Relaxed crystal structures

SrMgH4 (Cmc21), relaxed in PBE:
{"group": "Cmc2_1", "cell": {"a": 3.959, "b": 13.562, "c": 5.613}, "sites": [["Sr", "4a", 0.5, 0.348, 0.46], ["Mg", "4a", 0, 0.416, 0.007], ["H", "4a", 0, 0.3346, 0.7301], ["H", "4a", 0, 0.2997, 0.2074], ["H", "4a", 0, 0.4599, 0.3522], ["H", "4a", 0.5, 0.4259, 0.0422]]}

SrPdH3 (Pm-3m), relaxed in PBE:
{"group": "Pm-3m", "cell": {"a": 3.846}, "sites": [["Sr", "1a", 0, 0, 0], ["Pd", "1b", 0.5, 0.5, 0.5], ["H", "3c", 0, 0.5, 0.5]]}

Sr2OsH6 (Fm-3m), relaxed in PBE:
{"group": "Fm-3m", "cell": {"a": 7.651}, "sites": [["Sr", "8c", 0.25, 0.25, 0.25], ["Os", "4a", 0, 0, 0], ["H", "24e", 0.2265, 0, 0]]}

SrOsH8 (Ccce), relaxed in PBE:
{"group": "Ccce", "origin": 1, "cell": {"a": 7.516, "b": 7.141, "c": 7.12}, "sites": [["Os", "4a", 0, 0, 0], ["Sr", "4b", 0, 0, 0.5], ["H", "16i", 0.1747, 0.0992, 0.1012], ["H", "16i", 0.9356, 0.1586, 0.1574]]}

SrFeH8 (P42/nmc), relaxed in PBE:
{"group": "P4_2/nmc", "origin": 2, "cell": {"a": 4.82, "c": 7.13}, "sites": [["Sr", "2a", 0.75, 0.25, 0.75], ["Fe", "2b", 0.75, 0.25, 0.25], ["H", "8g", 0.25, 0.0499, 0.6862], ["H", "8g", 0.25, 0.5478, 0.9115]]}

SrFeH8 (P42/nmc), no spin, relaxed in PBE:
{"group": "P4_2/nmc", "origin": 2, "cell": {"a": 4.82, "c": 7.131}, "sites": [["Sr", "2a", 0.75, 0.25, 0.75], ["Fe", "2b", 0.75, 0.25, 0.25], ["H", "8g", 0.25, 0.0499, 0.6863], ["H", "8g", 0.25, 0.5479, 0.9115]]}

SrMnH8 (P42/nmc), relaxed in PBE:
{"group": "P4_2/nmc", "origin": 2, "cell": {"a": 4.911, "c": 7.226}, "sites": [["Sr", "2a", 0.75, 0.25, 0.75], ["Mn", "2b", 0.75, 0.25, 0.25], ["H", "8g", 0.25, 0.0553, 0.6839], ["H", "8g", 0.25, 0.5589, 0.9206]]}

SrFeH8 (Cmcm), no spin, relaxed in PBE:
{"group": "Cmcm", "cell": {"a": 4.627, "b": 8.799, "c": 8.433}, "sites": [["Sr", "4a", 0, 0, 0], ["Fe", "4c", 0, 0.339, 0.25], ["H", "8f", 0, 0.3703, 0.0696], ["H", "8g", 0.2208, 0.4695, 0.25], ["H", "16h", 0.2376, 0.2322, 0.1889]]}

SrFeH8 (P21/m), no spin, relaxed in PBE:
{"group": "P2_1/m", "cell": {"a": 4.809, "b": 4.989, "c": 6.912, "beta": 94.67}, "sites": [["Sr", "2e", 0.2021, 0.25, 0.2913], ["Fe", "2e", 0.2762, 0.25, 0.7625], ["H", "2e", 0.0063, 0.25, 0.6242], ["H", "2e", 0.4896, 0.25, 0.61], ["H", "4f", 0.1191, 0.0813, 0.9011], ["H", "4f", 0.2954, 0.5359, 0.6872], ["H", "4f", 0.4807, 0.6542, 0.093]]}

SrFeH8 (P21/m), relaxed in PBE:
{"group": "P2_1/m", "cell": {"a": 4.81, "b": 4.991, "c": 6.908, "beta": 94.67}, "sites": [["Sr", "2e", 0.202, 0.25, 0.291], ["Fe", "2e", 0.2761, 0.25, 0.7624], ["H", "2e", 0.0061, 0.25, 0.6241], ["H", "2e", 0.4896, 0.25, 0.61], ["H", "4f", 0.1192, 0.081, 0.901], ["H", "4f", 0.2955, 0.5356, 0.6868], ["H", "4f", 0.481, 0.6543, 0.093]]}
